Relaxed point defects in Ca2SbScO6 (P21/c)

Each is one defect in a periodic cell, named by the atoms that it adds and removes. Nearby atoms may have rearranged, and its site needn't be the most stable one. Unless it was free, the lattice is the bulk crystal's, which may come from another functional.

One Ca vacancy (Ca15O48Sb8Sc8, charge -1, atomic moments summing to 0.9 μB), loosely relaxed in r2SCAN:
79
Lattice="-10.9808 0 0.0004 -5.4905 5.6433 -7.853 -5.4905 -5.6433 -7.853" pbc="T T T"
Ca -19.294 -0.313 -13.764
O -17.003 0.182 -13.802
O -11.514 0.174 -13.8
Ca -13.803 -0.29 -13.746
O -14.835 1.247 -12.295
O -15.308 -1.709 -12.169
O -9.826 -1.691 -12.152
O -9.29 1.183 -12.195
Sc -16.415 0.02 -11.766
Sb -13.728 2.789 -11.768
Sb -8.238 2.811 -11.782
Sc -11.022 0.04 -11.732
O -12.045 1.804 -11.513
O -12.585 -1.277 -11.449
O -18.143 -1.199 -11.39
O -17.621 1.711 -11.388
O -14.267 -3.057 -9.882
O -8.762 -2.995 -9.878
O -8.773 2.628 -9.878
O -14.253 2.757 -9.888
Ca -16.539 -2.539 -9.818
Ca -11.068 -2.52 -9.815
O -16.109 -0.191 -9.751
O -10.425 -0.169 -9.752
Ca -8.123 0.278 -9.818
Ca -16.536 3.107 -9.814
Ca -11.073 3.101 -9.825
O -12.053 -4.03 -8.276
O -6.557 -4.018 -8.265
O -12.495 -1.189 -8.166
O -7.089 -1.112 -8.202
O -6.556 1.64 -8.249
O -12.57 4.508 -8.228
O -7.089 4.528 -8.234
O -11.936 1.717 -8.147
Sc -13.732 -2.805 -7.875
Sb -10.983 0.023 -7.867
Sc -13.727 2.726 -7.917
Sc -8.24 2.812 -7.854
Sb -10.99 5.633 -7.85
Sc -8.237 -2.828 -7.847
Sb -5.48 0.014 -7.833
Sb -5.49 5.639 -7.847
O -14.884 -4.525 -7.467
O -9.391 -4.533 -7.491
O -9.356 1.097 -7.461
O -15.403 4.014 -7.454
O -15.407 -1.619 -7.439
O -9.893 -1.609 -7.449
O -14.939 1.157 -7.354
O -9.895 4.028 -7.423
Ca -10.91 -3.093 -5.902
Ca -5.435 -3.112 -5.861
Ca -13.795 -0.291 -5.894
Ca -8.32 -0.314 -5.876
O -11.501 0.173 -5.945
O -6.041 0.176 -5.937
Ca -10.938 2.538 -5.917
Ca -5.411 2.553 -5.884
O -13.208 -2.649 -5.832
O -7.726 -2.638 -5.841
O -13.223 2.989 -5.833
O -7.715 2.983 -5.825
O -9.825 -1.697 -4.323
O -4.325 -1.698 -4.32
O -9.32 1.188 -4.345
O -3.814 1.188 -4.311
Sc -10.986 -0.013 -3.933
Sc -5.505 -0.008 -3.924
Sb -8.252 2.794 -3.919
Sb -2.748 2.819 -3.931
O -12.667 -1.202 -3.515
O -7.179 -1.186 -3.545
O -12.139 1.703 -3.534
O -6.655 1.685 -3.527
Ca -8.177 0.225 -1.95
Ca -2.68 0.287 -1.96
O -10.477 -0.177 -1.904
O -4.964 -0.208 -1.9

One Sc vacancy (Ca16O48Sb8Sc7, charge -2, atomic moments summing to 0.9 μB), loosely relaxed in r2SCAN:
79
Lattice="-10.9808 0 0.0004 -5.4905 5.6433 -7.853 -5.4905 -5.6433 -7.853" pbc="T T T"
Sb -16.483 0.006 -15.695
O -11.484 0.137 -13.906
O -17.067 0.175 -13.802
Ca -19.482 -0.349 -13.623
Ca -13.672 -0.26 -13.61
O -15.395 -1.751 -12.161
O -14.805 1.208 -12.193
O -9.166 1.242 -12.166
O -9.796 -1.818 -12.147
Sc -16.471 0 -11.779
O -18.139 -1.208 -11.365
O -12.794 -1.242 -11.394
O -17.547 1.75 -11.398
O -12.166 1.817 -11.412
Ca -11.041 -2.304 -10.118
O -14.299 -3.062 -9.876
O -8.765 -3.003 -9.858
Ca -13.46 0.35 -9.933
Ca -8.295 0.26 -9.95
O -8.727 2.638 -9.868
O -14.27 2.672 -9.873
Ca -16.559 -2.496 -9.802
O -15.876 -0.176 -9.756
Ca -11.018 3.049 -9.83
Ca -16.539 3.094 -9.777
O -10.478 -0.139 -9.649
O -12.023 -3.992 -8.287
O -6.587 -4.049 -8.345
O -7.095 -1.095 -8.278
O -12.558 4.505 -8.264
O -7.052 4.488 -8.316
O -12.611 -1.087 -8.216
O -12.045 1.645 -8.237
O -6.552 1.624 -8.248
Sc -13.727 -2.822 -7.852
Sc -8.237 -2.822 -7.852
Sb -16.461 -0.007 -7.864
Sc -13.726 2.821 -7.852
Sc -8.236 2.822 -7.853
Sb -10.994 -0.001 -7.797
O -14.842 -4.556 -7.488
O -15.408 3.999 -7.466
O -9.92 4.019 -7.459
O -9.378 -4.549 -7.428
O -15.431 -1.652 -7.418
O -9.886 -1.595 -7.357
O -14.895 1.138 -7.441
O -9.419 1.155 -7.39
O -5.996 0.209 -5.953
Ca -10.894 -3.148 -5.902
Ca -13.847 -0.297 -5.928
Ca -8.264 -0.283 -5.907
O -11.566 0.202 -5.923
Ca -10.914 2.549 -5.929
Ca -5.454 2.592 -5.876
O -13.153 -2.581 -5.83
O -7.706 -2.642 -5.847
O -13.183 2.971 -5.832
O -7.744 3.006 -5.838
Ca -5.428 -3.339 -5.586
O -9.319 1.169 -4.373
O -9.856 -1.708 -4.343
O -4.321 -1.706 -4.273
O -3.747 1.104 -4.276
Sb -13.666 -2.786 -3.917
Sb -8.254 -2.781 -3.93
Sc -10.981 0 -3.926
Sc -5.49 0 -3.927
Sb -13.708 2.78 -3.922
Sb -8.295 2.785 -3.936
O -7.233 -1.106 -3.576
O -6.659 1.706 -3.579
O -12.643 -1.169 -3.479
O -12.106 1.708 -3.509
O -10.395 -0.202 -1.929
O -4.986 -0.21 -1.9
Ca -8.114 0.297 -1.925
Ca -2.718 0.281 -1.947
Sb -10.967 0 -0.056

One Sb vacancy (Ca16O48Sb7Sc8, charge -5), relaxed in r2SCAN:
79
Lattice="-10.9808 0 0.0004 -5.4905 5.6433 -7.853 -5.4905 -5.6433 -7.853" pbc="T T T"
Ca -13.518 -0.259 -13.966
Ca -19.631 -0.348 -13.928
O -17.079 0.179 -13.814
O -11.406 0.078 -13.595
O -14.779 1.174 -12.209
O -9.237 1.171 -12.189
O -15.346 -1.724 -12.121
O -9.817 -1.715 -12.134
Sc -16.493 0.001 -11.811
Sc -10.985 0.051 -11.745
O -17.61 1.724 -11.376
O -18.125 -1.234 -11.292
O -12.653 -1.219 -11.292
O -12.192 1.685 -11.247
O -14.219 -3.027 -9.893
O -8.818 -3.017 -9.892
Ca -11.068 -2.508 -9.858
Ca -8.111 0.314 -9.854
O -8.833 2.56 -9.891
O -14.313 2.687 -9.894
Ca -16.496 -2.651 -9.804
O -15.998 -0.229 -9.764
Ca -13.709 0.307 -9.814
Ca -11.071 3.162 -9.825
O -10.351 -0.224 -9.709
Ca -16.527 3.494 -9.346
O -11.929 -3.951 -8.26
O -6.664 -3.79 -8.264
O -12.554 -1.086 -8.317
O -11.995 1.629 -8.328
O -12.573 4.543 -8.281
O -6.53 1.654 -8.211
O -7.321 4.439 -8.175
O -7.183 -0.987 -8.148
Sc -8.254 -2.787 -7.867
Sb -10.981 0.001 -7.853
Sb -5.491 0 -7.853
Sc -8.295 2.826 -7.875
Sc -13.668 -2.825 -7.832
Sc -13.708 2.787 -7.839
O -14.78 0.988 -7.559
O -14.642 -4.439 -7.531
O -15.433 -1.653 -7.495
O -9.391 -4.542 -7.425
O -9.967 -1.628 -7.38
O -9.408 1.087 -7.39
O -15.298 3.79 -7.443
O -10.033 3.952 -7.445
Ca -5.436 -3.493 -6.362
O -11.612 0.224 -5.997
Ca -10.892 -3.161 -5.881
Ca -13.852 -0.312 -5.851
Ca -8.253 -0.305 -5.892
O -5.964 0.23 -5.943
Ca -5.469 2.654 -5.902
O -7.65 -2.686 -5.813
O -13.131 -2.559 -5.815
Ca -10.895 2.509 -5.848
O -13.146 3.019 -5.815
O -7.745 3.028 -5.814
O -9.771 -1.684 -4.46
O -9.31 1.22 -4.414
O -3.839 1.235 -4.414
O -4.353 -1.723 -4.33
Sc -10.978 -0.051 -3.961
Sb -8.237 -2.821 -3.927
Sb -2.746 -2.821 -3.927
Sc -5.47 0.002 -3.895
Sb -8.236 2.822 -3.927
Sb -2.745 2.821 -3.926
O -12.144 1.715 -3.573
O -6.617 1.725 -3.585
O -12.726 -1.169 -3.519
O -7.184 -1.174 -3.497
O -10.557 -0.078 -2.111
O -4.884 -0.179 -1.892
Ca -2.331 0.349 -1.779
Ca -8.446 0.259 -1.741
Sb -5.491 0 0

One Sb vacancy (Ca16O48Sb7Sc8, charge -4, atomic moments summing to 0.9 μB), loosely relaxed in r2SCAN:
79
Lattice="-10.9808 0 0.0004 -5.4905 5.6433 -7.853 -5.4905 -5.6433 -7.853" pbc="T T T"
Ca -13.556 -0.259 -13.952
Ca -19.591 -0.355 -13.921
O -17.073 0.179 -13.814
O -11.404 0.075 -13.625
O -14.778 1.177 -12.208
O -9.242 1.168 -12.194
O -15.346 -1.725 -12.116
O -9.818 -1.71 -12.145
Sc -16.493 0.002 -11.81
Sc -10.963 0.037 -11.731
O -17.608 1.732 -11.373
O -18.125 -1.233 -11.299
O -12.648 -1.212 -11.312
O -12.179 1.677 -11.285
O -14.216 -3.026 -9.89
O -8.816 -3.01 -9.893
Ca -11.068 -2.521 -9.856
Ca -8.101 0.311 -9.854
O -8.824 2.569 -9.887
O -14.298 2.683 -9.892
Ca -16.499 -2.628 -9.808
O -16 -0.221 -9.763
Ca -13.712 0.303 -9.82
Ca -11.07 3.158 -9.829
O -10.355 -0.218 -9.717
Ca -16.527 3.441 -9.379
O -11.949 -3.961 -8.259
O -6.654 -3.796 -8.262
O -12.552 -1.092 -8.319
O -12 1.625 -8.324
O -12.569 4.537 -8.274
O -6.538 1.651 -8.21
O -7.3 4.449 -8.172
O -7.178 -0.992 -8.148
Sc -8.253 -2.783 -7.872
Sb -10.982 0.001 -7.854
Sb -5.491 0.001 -7.853
Sc -8.294 2.813 -7.867
Sc -13.669 -2.812 -7.839
Sc -13.711 2.785 -7.834
O -14.784 0.993 -7.558
O -14.662 -4.448 -7.534
O -15.425 -1.65 -7.496
O -9.393 -4.536 -7.432
O -9.963 -1.623 -7.382
O -9.411 1.092 -7.388
O -15.31 3.797 -7.444
O -10.013 3.963 -7.447
Ca -5.436 -3.44 -6.328
O -11.608 0.22 -5.99
Ca -10.893 -3.157 -5.878
Ca -13.862 -0.31 -5.852
Ca -8.251 -0.302 -5.885
O -5.963 0.222 -5.943
Ca -10.895 2.523 -5.851
Ca -5.465 2.629 -5.898
O -7.666 -2.682 -5.814
O -13.139 -2.567 -5.819
O -13.146 3.011 -5.813
O -7.748 3.026 -5.816
O -9.784 -1.677 -4.421
O -9.315 1.213 -4.394
O -3.836 1.234 -4.406
O -4.355 -1.731 -4.333
Sc -11 -0.037 -3.976
Sb -8.236 -2.821 -3.927
Sb -2.746 -2.821 -3.927
Sc -5.47 -0.001 -3.896
Sb -8.236 2.822 -3.927
Sb -2.746 2.823 -3.927
O -12.144 1.71 -3.562
O -6.618 1.726 -3.59
O -12.722 -1.166 -3.513
O -7.185 -1.176 -3.498
O -10.558 -0.076 -2.084
O -4.889 -0.179 -1.892
Ca -8.407 0.259 -1.755
Ca -2.371 0.355 -1.785
Sb -5.491 0.001 0

One interstitial O atom (Ca16O49Sb8Sc8, charge -2), loosely relaxed in r2SCAN:
81
Lattice="-10.9808 0 0.0004 -5.4905 5.6433 -7.853 -5.4905 -5.6433 -7.853" pbc="T T T"
Sb -16.47 0.007 -15.686
Ca -19.282 -0.275 -13.791
Ca -13.777 -0.29 -13.761
O -17.002 0.205 -13.786
O -11.499 0.2 -13.805
O -15.323 -1.704 -12.198
O -9.79 -1.688 -12.181
O -14.753 1.162 -12.193
O -9.274 1.212 -12.223
Sb -19.192 -2.803 -11.767
Sc -16.441 0.013 -11.782
Sc -10.935 -0.01 -11.746
Sb -13.723 2.796 -11.75
O -18.121 -1.195 -11.375
O -12.633 -1.206 -11.435
O -17.603 1.735 -11.4
O -12.091 1.71 -11.378
O -14.292 -2.957 -9.902
O -8.682 -2.979 -9.858
O -14.249 2.561 -9.859
O -8.747 2.654 -9.882
Ca -10.98 -2.661 -9.84
Ca -16.608 -2.547 -9.81
O -16.001 -0.155 -9.774
O -10.315 -0.146 -9.79
Ca -13.618 0.163 -9.767
Ca -8.044 0.313 -9.79
Ca -11.05 3.089 -9.756
Ca -16.52 3.021 -9.714
O -12.201 -1.387 -8.464
O -6.663 -4.167 -8.391
O -12.062 -4.053 -8.255
O -12.079 1.529 -8.261
O -7.167 -1.029 -8.199
O -6.617 1.543 -8.229
O -12.542 4.482 -8.212
O -7.021 4.462 -8.23
Sb -16.443 -5.626 -7.864
Sb -10.918 -0.06 -7.892
Sc -8.196 2.787 -7.861
Sc -8.15 -2.795 -7.827
Sc -13.893 -2.587 -7.842
Sb -16.316 -0.124 -7.797
Sc -13.76 2.789 -7.826
O -14.309 -0.589 -7.746
O -15.991 -2.149 -7.615
O -14.825 -4.547 -7.533
O -9.388 -4.512 -7.457
O -9.416 1.149 -7.462
O -9.776 -1.601 -7.371
O -9.902 4.024 -7.44
O -15.353 4.101 -7.392
O -15.181 1.515 -7.311
Ca -10.951 -3.06 -5.975
Ca -8.249 -0.285 -5.964
O -11.448 0.112 -5.973
O -5.946 0.072 -5.905
Ca -10.87 2.486 -5.91
Ca -5.474 2.585 -5.864
O -7.678 -2.658 -5.789
O -13.236 -2.552 -5.829
O -13.155 2.965 -5.811
O -7.747 2.988 -5.833
Ca -5.428 -3.148 -5.717
Ca -13.703 -0.078 -5.7
O -9.302 1.189 -4.364
O -9.826 -1.757 -4.313
O -4.333 -1.691 -4.25
O -3.866 1.249 -4.218
Sb -13.708 -2.8 -3.929
Sc -10.921 -0.043 -3.911
Sc -5.516 -0.023 -3.899
Sb -8.253 2.82 -3.929
O -12.135 1.659 -3.595
O -12.656 -1.169 -3.514
O -6.678 1.686 -3.545
O -7.185 -1.214 -3.443
O -10.407 -0.239 -1.915
O -4.962 -0.183 -1.885
Ca -2.671 0.27 -1.935
Ca -8.142 0.35 -1.835

One interstitial O atom (Ca16O49Sb8Sc8, charge -1, atomic moments summing to 0.9 μB), loosely relaxed in r2SCAN:
81
Lattice="-10.9808 0 0.0004 -5.4905 5.6433 -7.853 -5.4905 -5.6433 -7.853" pbc="T T T"
Sb -16.465 0.007 -15.693
Ca -19.28 -0.286 -13.767
O -16.997 0.206 -13.793
O -11.485 0.195 -13.798
Ca -13.768 -0.282 -13.75
O -15.319 -1.707 -12.171
O -9.799 -1.694 -12.17
O -14.759 1.168 -12.187
O -9.277 1.21 -12.205
Sb -19.197 -2.805 -11.768
Sc -16.448 0.017 -11.79
Sb -13.717 2.797 -11.752
Sc -10.945 -0.014 -11.742
O -18.124 -1.192 -11.381
O -12.641 -1.196 -11.408
O -17.601 1.734 -11.394
O -12.087 1.713 -11.389
O -14.267 -2.978 -9.897
O -8.693 -2.985 -9.86
Ca -16.57 -2.543 -9.865
O -14.24 2.576 -9.863
O -8.753 2.666 -9.881
Ca -10.993 -2.619 -9.835
O -16.002 -0.152 -9.765
O -10.329 -0.152 -9.777
Ca -8.074 0.322 -9.813
Ca -11.056 3.086 -9.759
Ca -13.65 0.16 -9.75
Ca -16.515 3.05 -9.742
O -12.255 -1.333 -8.43
O -6.597 -4.094 -8.339
O -12.058 -4.044 -8.264
O -12.103 1.517 -8.26
O -7.163 -1.027 -8.201
O -6.617 1.582 -8.249
O -12.537 4.488 -8.224
O -7.039 4.5 -8.229
Sb -16.44 -5.63 -7.855
Sb -10.918 -0.047 -7.88
Sc -8.216 2.817 -7.856
Sc -8.174 -2.802 -7.834
Sc -13.794 -2.72 -7.847
Sb -16.419 -0.036 -7.828
Sc -13.744 2.806 -7.835
O -14.454 -0.783 -7.694
O -15.941 -2.115 -7.64
O -14.805 -4.571 -7.519
O -9.383 -4.514 -7.463
O -9.416 1.162 -7.455
O -9.792 -1.602 -7.377
O -15.118 1.435 -7.365
O -9.905 4.026 -7.43
O -15.367 4.075 -7.403
O -11.452 0.122 -5.964
Ca -10.926 -3.066 -5.939
Ca -8.273 -0.288 -5.937
O -5.963 0.095 -5.926
Ca -10.878 2.498 -5.891
Ca -5.439 2.571 -5.876
O -7.684 -2.658 -5.797
O -13.216 -2.588 -5.828
O -13.169 2.971 -5.815
O -7.724 3.001 -5.83
Ca -5.437 -3.161 -5.707
Ca -13.705 -0.128 -5.685
O -9.297 1.194 -4.355
O -9.818 -1.743 -4.302
O -4.318 -1.684 -4.289
O -3.855 1.24 -4.242
Sb -13.705 -2.804 -3.925
Sc -10.926 -0.032 -3.911
Sc -5.506 -0.018 -3.901
Sb -8.235 2.819 -3.93
O -12.134 1.668 -3.589
O -12.661 -1.162 -3.527
O -7.17 -1.215 -3.463
O -6.658 1.691 -3.547
O -10.418 -0.223 -1.909
O -4.953 -0.184 -1.889
Ca -8.14 0.318 -1.878
Ca -2.659 0.287 -1.931

One interstitial Ca atom (Ca17O48Sb8Sc8, charge +2), loosely relaxed in r2SCAN:
81
Lattice="-10.9808 0 0.0004 -5.4905 5.6433 -7.853 -5.4905 -5.6433 -7.853" pbc="T T T"
Ca -13.712 -0.403 -13.759
O -16.858 0.127 -13.825
O -11.501 0.194 -13.809
Ca -19.248 -0.225 -13.738
O -9.845 -1.69 -12.164
O -15.325 -1.73 -12.149
O -14.66 1.086 -12.084
O -9.313 1.137 -12.102
Sb -8.257 -2.789 -11.792
Sc -16.481 -0.019 -11.763
Sc -11.004 -0.005 -11.785
Sb -8.334 2.805 -11.764
Sb -13.69 2.829 -11.734
O -17.619 1.771 -11.548
O -18.158 -1.167 -11.396
O -12.673 -1.197 -11.361
O -12.087 1.754 -11.388
O -14.255 -3.01 -9.882
O -8.769 -2.979 -9.89
Ca -8.207 0.287 -9.854
O -14.262 2.664 -9.874
O -8.741 2.662 -9.869
Ca -16.551 3.098 -9.877
Ca -11.056 -2.556 -9.81
Ca -16.517 -2.488 -9.825
O -10.482 -0.225 -9.75
O -15.965 -0.145 -9.787
Ca -13.668 0.287 -9.797
Ca -11.033 3.125 -9.822
O -6.509 -3.988 -8.284
O -7.117 -1.083 -8.266
O -12.057 1.65 -8.304
O -6.576 1.637 -8.324
O -12.577 4.534 -8.251
O -7.075 4.53 -8.262
O -11.997 -3.998 -8.183
Sc -8.141 -2.793 -7.962
O -12.572 -1.111 -8.05
Sc -13.792 -2.845 -7.898
Sb -5.526 0.036 -7.9
Sb -10.969 0.078 -7.891
Sc -8.22 2.813 -7.864
Sc -13.744 2.851 -7.855
Sb -10.965 5.602 -7.908
Sb -5.492 5.638 -7.856
O -9.235 -4.671 -7.638
O -14.871 -4.558 -7.512
O -15.464 -1.606 -7.53
O -9.356 1.101 -7.493
O -14.915 1.154 -7.519
O -9.922 3.967 -7.517
O -9.954 -1.632 -7.362
O -15.407 4.027 -7.448
Ca -10.09 -3.618 -5.97
O -5.981 0.183 -5.977
Ca -5.408 -3.097 -5.907
O -13.607 -2.702 -5.861
O -7.811 -2.732 -5.852
Ca -8.292 -0.29 -5.891
Ca -14.067 -0.199 -5.916
O -11.524 0.328 -5.946
Ca -10.935 2.625 -5.909
Ca -5.41 2.57 -5.893
Ca -11.685 -1.798 -5.764
O -13.222 3.028 -5.834
O -7.703 2.978 -5.832
O -9.876 -1.769 -4.347
O -9.286 1.191 -4.335
O -3.843 1.229 -4.32
O -4.431 -1.709 -4.234
Sc -5.539 0.028 -3.928
Sb -8.231 2.82 -3.925
Sc -10.947 0.175 -3.818
O -12.676 -1.177 -3.721
O -7.235 -1.141 -3.577
O -6.659 1.712 -3.518
O -12.148 1.754 -3.514
Ca -2.711 0.271 -1.986
O -10.46 -0.194 -1.912
O -5.001 -0.174 -1.945
Ca -8.162 0.284 -1.943

One interstitial Sc atom (Ca16O48Sb8Sc9, charge +3), loosely relaxed in r2SCAN:
81
Lattice="-10.9808 0 0.0004 -5.4905 5.6433 -7.853 -5.4905 -5.6433 -7.853" pbc="T T T"
Ca -13.738 -0.27 -13.752
O -11.356 0.109 -13.797
O -17.039 0.154 -13.786
Ca -19.783 -0.865 -13.691
O -9.147 1.225 -12.432
O -15.31 -1.677 -12.217
O -14.779 1.206 -12.17
O -9.906 -1.838 -12.068
Sc -16.455 -0.025 -11.773
Sc -11.023 -0.008 -11.744
O -17.637 1.748 -11.589
O -18.191 -1.236 -11.425
O -12.672 -1.173 -11.411
O -12.089 1.713 -11.439
O -14.308 -2.982 -9.941
Ca -13.692 0.315 -9.907
O -14.22 2.624 -9.883
O -8.789 2.594 -9.884
O -8.726 -3.05 -9.83
Ca -10.995 -2.56 -9.819
Ca -16.604 -2.534 -9.844
O -15.98 -0.186 -9.783
O -10.412 -0.163 -9.796
Ca -8.137 0.261 -9.809
Ca -16.5 3.106 -9.837
Ca -11.061 3.121 -9.818
O -12.547 -1.048 -8.356
O -7.078 -1.124 -8.251
O -12.016 1.644 -8.275
O -6.559 1.63 -8.3
O -6.476 -3.982 -8.173
O -12.608 4.545 -8.152
O -7.099 4.566 -8.234
Sc -13.793 -2.542 -8.107
O -12.132 -3.977 -8.033
Sc -8.201 -2.814 -7.858
Sb -10.941 0.03 -7.89
Sb -5.508 0.008 -7.874
Sc -13.704 2.747 -7.911
Sc -8.223 2.827 -7.855
Sb -10.968 5.619 -7.844
O -15.433 -1.622 -7.461
O -9.887 -1.604 -7.516
O -14.886 1.09 -7.511
O -9.362 1.133 -7.495
O -15.466 3.928 -7.519
O -9.911 4.019 -7.457
O -14.747 -4.565 -7.415
O -9.42 -4.515 -7.438
Sc -13.162 -4.332 -6.133
O -11.457 0.158 -5.978
O -6.02 0.167 -5.96
Ca -5.474 -3.084 -5.903
Ca -10.618 -2.982 -5.87
O -13.12 -2.438 -5.865
Ca -8.312 -0.25 -5.911
Ca -13.758 -0.136 -5.882
Ca -10.925 2.538 -5.909
Ca -5.477 2.452 -5.903
O -7.695 3.011 -5.859
O -7.772 -2.64 -5.829
O -13.292 2.796 -5.817
O -9.312 1.224 -4.376
O -9.78 -1.662 -4.251
O -4.354 -1.719 -4.303
O -3.816 1.12 -4.241
Sb -8.242 2.832 -3.978
Sb -8.203 -2.806 -3.913
Sc -10.946 0.026 -3.928
Sc -5.522 0.002 -3.93
Sb -2.747 2.727 -3.867
Sb -2.752 -2.709 -3.85
O -12.639 -1.159 -3.458
O -7.139 -1.212 -3.482
O -12.122 1.671 -3.513
O -6.675 1.711 -3.518
Ca -8.144 0.282 -1.952
O -10.411 -0.157 -1.889
O -5.036 -0.121 -1.886
Ca -2.714 0.264 -1.934
Sb -10.972 -0.009 -0.026

One interstitial Sc atom (Ca16O48Sb8Sc9, charge +2, atomic moments summing to 0.9 μB), loosely relaxed in r2SCAN:
81
Lattice="-10.9808 0 0.0004 -5.4905 5.6433 -7.853 -5.4905 -5.6433 -7.853" pbc="T T T"
O -11.398 0.139 -13.796
Ca -19.617 -0.855 -13.659
Ca -13.731 -0.296 -13.739
O -17.182 0.118 -13.748
O -9.155 1.226 -12.431
O -15.3 -1.671 -12.223
O -14.79 1.203 -12.19
O -9.878 -1.815 -12.088
Sc -16.481 -0.013 -11.788
Sc -10.998 -0.002 -11.765
O -17.636 1.755 -11.51
O -18.193 -1.266 -11.402
O -12.654 -1.183 -11.408
O -12.109 1.706 -11.439
O -14.332 -2.967 -9.95
Ca -13.698 0.323 -9.936
O -14.248 2.604 -9.898
O -8.799 2.594 -9.884
O -8.76 -3.072 -9.829
Ca -16.617 -2.526 -9.848
Ca -11.013 -2.536 -9.796
O -15.978 -0.198 -9.786
O -10.411 -0.153 -9.802
Ca -8.132 0.278 -9.817
Ca -16.52 3.107 -9.84
Ca -11.069 3.11 -9.827
O -12.565 -0.998 -8.363
O -7.088 -1.115 -8.265
O -6.557 1.631 -8.315
O -12.003 1.653 -8.27
O -6.477 -3.994 -8.206
O -12.641 4.485 -8.218
O -7.072 4.538 -8.223
Sc -13.822 -2.48 -8.125
O -12.214 -3.841 -7.995
Sc -8.194 -2.822 -7.855
Sb -10.938 0.037 -7.892
Sb -5.519 0.014 -7.876
Sc -13.708 2.753 -7.923
Sc -8.218 2.816 -7.851
Sb -16.451 5.629 -7.862
Sb -10.921 5.593 -7.877
O -9.908 -1.616 -7.534
O -14.893 1.088 -7.518
O -9.341 1.108 -7.5
O -15.433 3.951 -7.46
O -14.795 -4.543 -7.447
O -9.302 -4.499 -7.374
O -15.473 -1.617 -7.439
O -9.872 3.968 -7.415
Sc -13.188 -4.27 -6.234
O -11.447 0.164 -5.976
O -6.036 0.186 -5.966
Ca -5.472 -3.091 -5.904
Ca -10.626 -3.008 -5.9
Ca -8.31 -0.249 -5.9
Ca -13.753 -0.118 -5.885
Ca -10.917 2.534 -5.9
Ca -5.437 2.461 -5.898
O -7.754 -2.603 -5.825
O -13.119 -2.386 -5.814
O -13.269 2.762 -5.808
O -7.667 2.98 -5.846
O -9.318 1.222 -4.37
O -9.799 -1.674 -4.273
O -4.363 -1.729 -4.333
O -3.844 1.139 -4.288
Sb -8.234 2.824 -3.973
Sb -8.216 -2.803 -3.922
Sb -2.752 -2.712 -3.857
Sc -10.949 0.011 -3.922
Sc -5.516 -0.015 -3.927
Sb -2.758 2.707 -3.856
O -7.164 -1.205 -3.482
O -12.136 1.65 -3.495
O -6.68 1.699 -3.469
O -12.643 -1.156 -3.431
O -4.92 -0.238 -1.97
O -10.405 -0.183 -1.884
Ca -8.144 0.296 -1.926
Ca -2.667 0.264 -1.902

One interstitial Sb atom (Ca16O48Sb9Sc8, charge +5), loosely relaxed in r2SCAN:
81
Lattice="-10.9808 0 0.0004 -5.4905 5.6433 -7.853 -5.4905 -5.6433 -7.853" pbc="T T T"
Ca -19.09 -0.549 -13.761
O -16.93 0.216 -13.809
O -11.136 0.879 -13.811
Ca -13.905 -0.257 -13.74
O -15.315 -1.698 -12.172
O -9.843 -1.697 -12.161
O -9.027 1.102 -12.243
O -14.815 1.104 -12.038
Sc -16.486 -0.034 -11.764
Sc -11.01 0.044 -11.754
Sb -13.873 2.787 -11.715
Sb -19.021 2.835 -11.577
O -12.627 -1.155 -11.476
O -18.167 -1.209 -11.401
O -12.206 1.735 -11.436
O -17.507 1.73 -11.231
O -14.222 -2.988 -9.934
O -8.756 -2.997 -9.9
Ca -16.534 -2.608 -9.868
Ca -10.956 -2.453 -9.933
Ca -13.689 0.296 -9.897
O -10.468 -0.037 -9.831
O -8.785 2.624 -9.84
O -14.24 2.668 -9.804
Ca -11.081 3.033 -9.818
O -15.936 -0.339 -9.666
Ca -8.158 0.212 -9.717
Ca -16.455 3.18 -9.701
O -11.938 -3.997 -8.37
O -6.556 -3.993 -8.301
O -12.583 -1.016 -8.304
O -6.551 1.661 -8.255
Sc -13.46 -2.746 -8.156
O -12.055 1.66 -8.222
O -12.598 4.534 -8.201
O -7.066 4.609 -8.089
O -7.041 -1.166 -8.025
Sb -16.455 -5.569 -7.882
Sc -8.328 -2.857 -7.933
Sb -10.974 0.057 -7.908
Sb -5.516 0.079 -7.865
Sb -10.975 5.616 -7.885
Sc -13.713 2.796 -7.844
Sc -8.243 2.856 -7.814
O -9.368 -4.585 -7.575
O -9.962 -1.605 -7.646
O -14.586 -4.591 -7.507
O -14.864 1.039 -7.457
O -9.37 1.14 -7.528
O -9.912 4.015 -7.434
O -15.433 4.107 -7.359
O -15.372 -2.006 -7.241
Sb -15.04 -3.505 -5.967
O -11.381 0.117 -5.964
Ca -10.765 -3.098 -5.94
Ca -13.67 -0.168 -5.856
Ca -8.546 -0.204 -5.899
O -5.992 0.149 -5.941
Ca -10.909 2.537 -5.885
Ca -5.418 2.548 -5.872
O -13.188 -2.758 -5.815
O -8.305 -2.719 -5.846
Ca -6.311 -2.059 -5.816
O -13.224 2.863 -5.831
O -7.693 3.021 -5.844
O -4.346 -2.075 -4.499
O -9.306 1.215 -4.306
O -3.837 1.168 -4.315
O -9.982 -1.744 -4.108
Sb -8.229 2.846 -3.975
Sc -10.983 0.046 -3.892
Sc -5.506 0.126 -3.857
Sb -2.756 2.797 -3.925
O -7.19 -1.229 -3.759
O -12.158 1.688 -3.563
O -6.633 1.732 -3.561
O -12.76 -1.078 -3.534
O -4.994 -0.3 -1.953
Ca -8.133 0.233 -2.043
O -10.413 -0.111 -1.872
Ca -2.704 0.308 -1.881
